Relaxed structures from a DFT study of H2 adsorbed on Mo(110) precovered with 8.0 O per nm²

They can include metastable forms and reference structures, such as a clean host or a free molecule. Learned potentials proposed many of the starting structures, and made any amorphous part.

A slab (H2Mo64O9), relaxed in rev-vdW-DF2 with the first 32 atoms held:
75
Lattice="10.9074 0 0 -3.6358 10.2836 0 0 0 22.5" pbc="T T F"
Mo 0 0 6
Mo 2.727 0 6
Mo 5.454 0 6
Mo 8.181 0 6
Mo -0.909 2.571 6
Mo 1.818 2.571 6
Mo 4.545 2.571 6
Mo 7.272 2.571 6
Mo -1.818 5.142 6
Mo 0.909 5.142 6
Mo 3.636 5.142 6
Mo 6.363 5.142 6
Mo -2.727 7.713 6
Mo 0 7.713 6
Mo 2.727 7.713 6
Mo 5.454 7.713 6
Mo 0.909 1.285 8.226
Mo 3.636 1.285 8.226
Mo 6.363 1.285 8.226
Mo 9.089 1.285 8.226
Mo 0 3.856 8.226
Mo 2.727 3.856 8.226
Mo 5.454 3.856 8.226
Mo 8.181 3.856 8.226
Mo -0.909 6.427 8.226
Mo 1.818 6.427 8.226
Mo 4.545 6.427 8.226
Mo 7.272 6.427 8.226
Mo -1.818 8.998 8.226
Mo 0.909 8.998 8.226
Mo 3.636 8.998 8.226
Mo 6.363 8.998 8.226
Mo 0.011 0.001 10.428
Mo 2.708 0.015 10.399
Mo 6.341 5.153 10.428
Mo -0.009 7.733 10.441
Mo 1.81 10.276 10.434
Mo 4.552 10.274 10.439
Mo 1.821 2.554 10.481
Mo 4.529 2.566 10.495
Mo 7.256 2.568 10.488
Mo 9.988 2.571 10.513
Mo 0.915 5.141 10.465
Mo 3.617 5.131 10.494
Mo 9.078 5.162 10.499
Mo -2.729 7.733 10.477
Mo 2.736 7.703 10.516
Mo 5.462 7.719 10.492
Mo -1.84 8.997 12.647
Mo 0.801 9.066 12.569
Mo 0.993 1.239 12.675
Mo 3.716 1.284 12.672
Mo 6.477 1.271 12.677
Mo 9.205 1.252 12.702
Mo 0.008 3.884 12.677
Mo 5.456 3.89 12.668
Mo 8.022 3.947 12.7
Mo -0.909 6.393 12.692
Mo 4.593 6.353 12.696
Mo 7.203 6.379 12.679
Mo 1.7 6.511 12.71
Mo 3.547 9.058 12.702
Mo 6.248 9.061 12.682
Mo 2.58 3.922 12.837
O -0.332 2.233 13.838
O 7.843 2.236 13.848
O 5.099 2.303 13.821
O -2.444 7.441 13.807
O 4.955 8.075 13.845
O 2.099 8.179 13.832
O 2.362 2.23 13.867
O -1.367 4.783 13.853
O 3.098 5.54 13.876
H 6.103 6.434 16.088
H 6.723 6.019 16.186

A slab (H2Mo64O9), relaxed in rev-vdW-DF2 with the first 32 atoms held:
75
Lattice="10.9074 0 0 -3.6358 10.2836 0 0 0 22.5" pbc="T T F"
Mo 0 0 6
Mo 2.727 0 6
Mo 5.454 0 6
Mo 8.181 0 6
Mo -0.909 2.571 6
Mo 1.818 2.571 6
Mo 4.545 2.571 6
Mo 7.272 2.571 6
Mo -1.818 5.142 6
Mo 0.909 5.142 6
Mo 3.636 5.142 6
Mo 6.363 5.142 6
Mo -2.727 7.713 6
Mo 0 7.713 6
Mo 2.727 7.713 6
Mo 5.454 7.713 6
Mo 0.909 1.285 8.226
Mo 3.636 1.285 8.226
Mo 6.363 1.285 8.226
Mo 9.089 1.285 8.226
Mo 0 3.856 8.226
Mo 2.727 3.856 8.226
Mo 5.454 3.856 8.226
Mo 8.181 3.856 8.226
Mo -0.909 6.427 8.226
Mo 1.818 6.427 8.226
Mo 4.545 6.427 8.226
Mo 7.272 6.427 8.226
Mo -1.818 8.998 8.226
Mo 0.909 8.998 8.226
Mo 3.636 8.998 8.226
Mo 6.363 8.998 8.226
Mo 8.16 0.025 10.432
Mo 0.893 5.149 10.445
Mo 6.363 5.14 10.422
Mo 2.732 0.005 10.457
Mo 5.438 0.006 10.492
Mo 10.893 0.019 10.498
Mo 1.794 2.598 10.46
Mo 4.547 2.571 10.482
Mo 7.265 2.565 10.46
Mo 9.977 2.584 10.478
Mo -1.812 5.133 10.452
Mo 3.624 5.14 10.454
Mo 0.006 7.702 10.482
Mo 2.707 7.727 10.49
Mo 5.432 7.724 10.491
Mo 8.168 7.715 10.503
Mo 6.391 1.223 12.645
Mo 2.702 3.872 12.592
Mo 8.06 3.953 12.628
Mo 0.888 1.26 12.68
Mo 3.532 1.332 12.7
Mo 8.994 1.339 12.683
Mo -0.008 3.892 12.73
Mo 5.414 3.909 12.672
Mo -0.902 6.447 12.652
Mo 1.854 6.42 12.72
Mo 4.624 6.42 12.678
Mo 7.322 6.43 12.694
Mo -1.836 9.042 12.667
Mo 3.621 9.036 12.667
Mo 6.171 9.112 12.719
Mo 0.747 9.015 12.825
O 4.969 0.358 13.838
O -0.527 2.241 13.835
O 4.065 2.969 13.826
O -2.209 7.397 13.839
O 3.287 7.453 13.84
O -3.208 9.936 13.843
O 1.451 4.739 13.891
O 0.479 7.36 13.892
O 5.99 7.398 13.855
H 7.984 3.526 14.532
H 8.58 4.111 14.501

A slab (H2Mo64O9), relaxed in rev-vdW-DF2 with the first 32 atoms held:
75
Lattice="10.9074 0 0 -3.6358 10.2836 0 0 0 22.5" pbc="T T F"
Mo 0 0 6
Mo 2.727 0 6
Mo 5.454 0 6
Mo 8.181 0 6
Mo -0.909 2.571 6
Mo 1.818 2.571 6
Mo 4.545 2.571 6
Mo 7.272 2.571 6
Mo -1.818 5.142 6
Mo 0.909 5.142 6
Mo 3.636 5.142 6
Mo 6.363 5.142 6
Mo -2.727 7.713 6
Mo 0 7.713 6
Mo 2.727 7.713 6
Mo 5.454 7.713 6
Mo 0.909 1.285 8.226
Mo 3.636 1.285 8.226
Mo 6.363 1.285 8.226
Mo 9.089 1.285 8.226
Mo 0 3.856 8.226
Mo 2.727 3.856 8.226
Mo 5.454 3.856 8.226
Mo 8.181 3.856 8.226
Mo -0.909 6.427 8.226
Mo 1.818 6.427 8.226
Mo 4.545 6.427 8.226
Mo 7.272 6.427 8.226
Mo -1.818 8.998 8.226
Mo 0.909 8.998 8.226
Mo 3.636 8.998 8.226
Mo 6.363 8.998 8.226
Mo 5.439 0.02 10.402
Mo 4.539 2.574 10.446
Mo 7.249 2.578 10.402
Mo 8.147 7.736 10.441
Mo 0.003 0.009 10.483
Mo 2.716 0.021 10.498
Mo 8.18 0.001 10.48
Mo 1.827 2.564 10.469
Mo 9.995 2.558 10.458
Mo 0.906 5.144 10.494
Mo 3.645 5.136 10.469
Mo 6.339 5.144 10.498
Mo 9.069 5.154 10.488
Mo -0.019 7.728 10.488
Mo 2.738 7.721 10.458
Mo 5.447 7.706 10.483
Mo 6.35 1.293 12.639
Mo 8.983 1.364 12.591
Mo 3.526 9.072 12.59
Mo 3.637 1.235 12.666
Mo 2.771 3.825 12.718
Mo 0.032 3.88 12.668
Mo 5.501 3.871 12.666
Mo 8.241 3.865 12.675
Mo 1.807 6.389 12.668
Mo 7.245 6.495 12.664
Mo -1.084 6.55 12.719
Mo 0.92 8.937 12.675
Mo -1.891 9 12.664
Mo 6.353 9.004 12.706
Mo 0.806 1.464 12.842
Mo 4.343 6.465 12.844
O 10.315 0.437 13.844
O -1.308 4.843 13.842
O 6.888 4.899 13.816
O 0.451 7.331 13.842
O 4.842 8.126 13.845
O -0.506 9.867 13.817
O 2.337 2.163 13.909
O 1.415 4.784 13.869
O 4.193 4.787 13.909
H 6.546 1.149 14.54
H 5.847 1.645 14.457

A slab (H2Mo64O9), relaxed in rev-vdW-DF2 with the first 32 atoms held:
75
Lattice="10.9074 0 0 -3.6358 10.2836 0 0 0 22.5" pbc="T T F"
Mo 0 0 6
Mo 2.727 0 6
Mo 5.454 0 6
Mo 8.181 0 6
Mo -0.909 2.571 6
Mo 1.818 2.571 6
Mo 4.545 2.571 6
Mo 7.272 2.571 6
Mo -1.818 5.142 6
Mo 0.909 5.142 6
Mo 3.636 5.142 6
Mo 6.363 5.142 6
Mo -2.727 7.713 6
Mo 0 7.713 6
Mo 2.727 7.713 6
Mo 5.454 7.713 6
Mo 0.909 1.285 8.226
Mo 3.636 1.285 8.226
Mo 6.363 1.285 8.226
Mo 9.089 1.285 8.226
Mo 0 3.856 8.226
Mo 2.727 3.856 8.226
Mo 5.454 3.856 8.226
Mo 8.181 3.856 8.226
Mo -0.909 6.427 8.226
Mo 1.818 6.427 8.226
Mo 4.545 6.427 8.226
Mo 7.272 6.427 8.226
Mo -1.818 8.998 8.226
Mo 0.909 8.998 8.226
Mo 3.636 8.998 8.226
Mo 6.363 8.998 8.226
Mo 0.011 0 10.428
Mo 2.708 0.015 10.399
Mo 6.34 5.153 10.428
Mo -0.01 7.732 10.441
Mo 1.809 10.276 10.434
Mo 4.553 10.274 10.438
Mo 1.822 2.554 10.481
Mo 4.529 2.565 10.494
Mo 7.256 2.568 10.488
Mo 9.988 2.571 10.513
Mo 0.915 5.141 10.465
Mo 3.617 5.131 10.495
Mo 9.078 5.161 10.499
Mo -2.728 7.733 10.476
Mo 2.735 7.704 10.516
Mo 5.461 7.719 10.493
Mo -1.841 8.996 12.647
Mo 0.8 9.066 12.569
Mo 0.994 1.238 12.675
Mo 3.717 1.284 12.672
Mo 6.476 1.272 12.674
Mo 9.205 1.252 12.701
Mo 0.009 3.883 12.676
Mo 5.457 3.89 12.668
Mo 8.024 3.947 12.702
Mo -0.909 6.392 12.693
Mo 4.595 6.354 12.701
Mo 7.205 6.38 12.676
Mo 1.7 6.511 12.709
Mo 3.547 9.058 12.7
Mo 6.248 9.061 12.684
Mo 2.581 3.922 12.838
O -0.332 2.232 13.837
O 7.844 2.234 13.848
O 5.099 2.302 13.821
O -2.449 7.439 13.809
O 4.953 8.077 13.845
O 2.098 8.178 13.831
O 2.362 2.23 13.868
O -1.365 4.782 13.852
O 3.097 5.54 13.877
H 7.108 0.308 16.088
H 3.323 9.854 16.087

A slab (H2Mo64O9), relaxed in rev-vdW-DF2 with the first 32 atoms held:
75
Lattice="10.9074 0 0 -3.6358 10.2836 0 0 0 22.5" pbc="T T F"
Mo 0 0 6
Mo 2.727 0 6
Mo 5.454 0 6
Mo 8.181 0 6
Mo -0.909 2.571 6
Mo 1.818 2.571 6
Mo 4.545 2.571 6
Mo 7.272 2.571 6
Mo -1.818 5.142 6
Mo 0.909 5.142 6
Mo 3.636 5.142 6
Mo 6.363 5.142 6
Mo -2.727 7.713 6
Mo 0 7.713 6
Mo 2.727 7.713 6
Mo 5.454 7.713 6
Mo 0.909 1.285 8.226
Mo 3.636 1.285 8.226
Mo 6.363 1.285 8.226
Mo 9.089 1.285 8.226
Mo 0 3.856 8.226
Mo 2.727 3.856 8.226
Mo 5.454 3.856 8.226
Mo 8.181 3.856 8.226
Mo -0.909 6.427 8.226
Mo 1.818 6.427 8.226
Mo 4.545 6.427 8.226
Mo 7.272 6.427 8.226
Mo -1.818 8.998 8.226
Mo 0.909 8.998 8.226
Mo 3.636 8.998 8.226
Mo 6.363 8.998 8.226
Mo 0.011 0.001 10.428
Mo 2.708 0.015 10.399
Mo 6.34 5.153 10.428
Mo -0.01 7.733 10.442
Mo 1.81 10.276 10.434
Mo 4.553 10.274 10.439
Mo 1.821 2.554 10.481
Mo 4.529 2.566 10.495
Mo 7.256 2.568 10.488
Mo 9.988 2.571 10.513
Mo 0.915 5.142 10.465
Mo 3.617 5.131 10.494
Mo 9.079 5.161 10.499
Mo -2.729 7.733 10.476
Mo 2.736 7.703 10.516
Mo 5.462 7.72 10.492
Mo -1.841 8.997 12.647
Mo 0.8 9.066 12.569
Mo 0.994 1.239 12.675
Mo 3.717 1.284 12.671
Mo 6.477 1.271 12.676
Mo 9.205 1.253 12.702
Mo 0.009 3.884 12.676
Mo 5.457 3.892 12.671
Mo 8.023 3.947 12.701
Mo -0.909 6.393 12.693
Mo 4.596 6.357 12.696
Mo 7.205 6.381 12.675
Mo 1.701 6.511 12.71
Mo 3.547 9.058 12.702
Mo 6.249 9.062 12.683
Mo 2.58 3.922 12.837
O -0.332 2.234 13.838
O 7.843 2.236 13.848
O 5.099 2.299 13.82
O -2.45 7.44 13.808
O 4.954 8.077 13.845
O 2.099 8.178 13.832
O 2.363 2.231 13.867
O -1.366 4.783 13.852
O 3.1 5.54 13.875
H 5.005 4.883 16.139
H 5.448 4.275 16.173

A slab (H2Mo64O9), relaxed in rev-vdW-DF2 with the first 32 atoms held:
75
Lattice="10.9074 0 0 -3.6358 10.2836 0 0 0 22.5" pbc="T T F"
Mo 0 0 6
Mo 2.727 0 6
Mo 5.454 0 6
Mo 8.181 0 6
Mo -0.909 2.571 6
Mo 1.818 2.571 6
Mo 4.545 2.571 6
Mo 7.272 2.571 6
Mo -1.818 5.142 6
Mo 0.909 5.142 6
Mo 3.636 5.142 6
Mo 6.363 5.142 6
Mo -2.727 7.713 6
Mo 0 7.713 6
Mo 2.727 7.713 6
Mo 5.454 7.713 6
Mo 0.909 1.285 8.226
Mo 3.636 1.285 8.226
Mo 6.363 1.285 8.226
Mo 9.089 1.285 8.226
Mo 0 3.856 8.226
Mo 2.727 3.856 8.226
Mo 5.454 3.856 8.226
Mo 8.181 3.856 8.226
Mo -0.909 6.427 8.226
Mo 1.818 6.427 8.226
Mo 4.545 6.427 8.226
Mo 7.272 6.427 8.226
Mo -1.818 8.998 8.226
Mo 0.909 8.998 8.226
Mo 3.636 8.998 8.226
Mo 6.363 8.998 8.226
Mo 0.01 0.002 10.427
Mo 2.703 0.013 10.397
Mo 6.336 5.146 10.442
Mo -0.009 7.733 10.44
Mo 1.809 10.277 10.43
Mo 4.554 10.276 10.435
Mo 1.82 2.552 10.479
Mo 4.53 2.57 10.513
Mo 7.25 2.569 10.493
Mo 9.99 2.573 10.511
Mo 0.916 5.142 10.462
Mo 3.622 5.126 10.497
Mo 9.079 5.163 10.497
Mo -2.733 7.729 10.477
Mo 2.738 7.702 10.509
Mo 5.464 7.722 10.485
Mo -1.839 9.002 12.646
Mo 0.799 9.064 12.562
Mo 0.995 1.242 12.677
Mo 3.718 1.282 12.666
Mo 6.477 1.269 12.666
Mo 9.207 1.259 12.701
Mo 0.01 3.889 12.675
Mo 8.019 3.954 12.702
Mo -0.905 6.394 12.69
Mo 4.601 6.382 12.675
Mo 7.216 6.399 12.675
Mo 1.706 6.51 12.706
Mo 3.545 9.062 12.696
Mo 6.252 9.071 12.68
Mo 2.583 3.924 12.819
Mo 5.485 3.919 12.763
O -0.331 2.243 13.838
O 5.097 2.223 13.834
O -2.436 7.441 13.814
O 4.95 8.087 13.843
O 2.099 8.181 13.827
O 2.368 2.239 13.863
O 7.846 2.234 13.85
O -1.368 4.785 13.853
O 3.111 5.544 13.862
H 5.442 4.822 14.983
H 5.466 4.087 15.202

A slab (H2Mo64O9), relaxed in rev-vdW-DF2 with the first 32 atoms held:
75
Lattice="10.9074 0 0 -3.6358 10.2836 0 0 0 22.5" pbc="T T F"
Mo 0 0 6
Mo 2.727 0 6
Mo 5.454 0 6
Mo 8.181 0 6
Mo -0.909 2.571 6
Mo 1.818 2.571 6
Mo 4.545 2.571 6
Mo 7.272 2.571 6
Mo -1.818 5.142 6
Mo 0.909 5.142 6
Mo 3.636 5.142 6
Mo 6.363 5.142 6
Mo -2.727 7.713 6
Mo 0 7.713 6
Mo 2.727 7.713 6
Mo 5.454 7.713 6
Mo 0.909 1.285 8.226
Mo 3.636 1.285 8.226
Mo 6.363 1.285 8.226
Mo 9.089 1.285 8.226
Mo 0 3.856 8.226
Mo 2.727 3.856 8.226
Mo 5.454 3.856 8.226
Mo 8.181 3.856 8.226
Mo -0.909 6.427 8.226
Mo 1.818 6.427 8.226
Mo 4.545 6.427 8.226
Mo 7.272 6.427 8.226
Mo -1.818 8.998 8.226
Mo 0.909 8.998 8.226
Mo 3.636 8.998 8.226
Mo 6.363 8.998 8.226
Mo 0.007 0.003 10.422
Mo 2.713 0.012 10.402
Mo 6.343 5.152 10.428
Mo -0.007 7.734 10.447
Mo 1.811 10.273 10.439
Mo 4.551 10.277 10.435
Mo 1.821 2.555 10.475
Mo 4.531 2.564 10.49
Mo 7.258 2.568 10.486
Mo 9.987 2.571 10.51
Mo 0.913 5.141 10.462
Mo 3.615 5.133 10.496
Mo 9.08 5.161 10.498
Mo -2.727 7.732 10.472
Mo 2.724 7.711 10.521
Mo 5.457 7.72 10.492
Mo 3.717 1.3 12.642
Mo -1.864 8.987 12.618
Mo 0.804 9.061 12.622
Mo 0.992 1.237 12.67
Mo 6.479 1.271 12.675
Mo 9.208 1.256 12.698
Mo 0.013 3.878 12.674
Mo 5.462 3.894 12.663
Mo 8.03 3.946 12.702
Mo 4.602 6.347 12.697
Mo -0.906 6.387 12.692
Mo 7.207 6.384 12.674
Mo 1.712 6.503 12.709
Mo 3.555 9.051 12.705
Mo 6.243 9.066 12.679
Mo 2.577 3.917 12.834
O -0.328 2.23 13.84
O 7.846 2.237 13.847
O 5.104 2.301 13.813
O -2.424 7.424 13.806
O 2.148 8.139 13.836
O 4.964 8.072 13.846
O 2.37 2.218 13.863
O -1.359 4.777 13.854
O 3.103 5.529 13.876
H -0.071 9.618 14.801
H 0.577 9.336 15.101
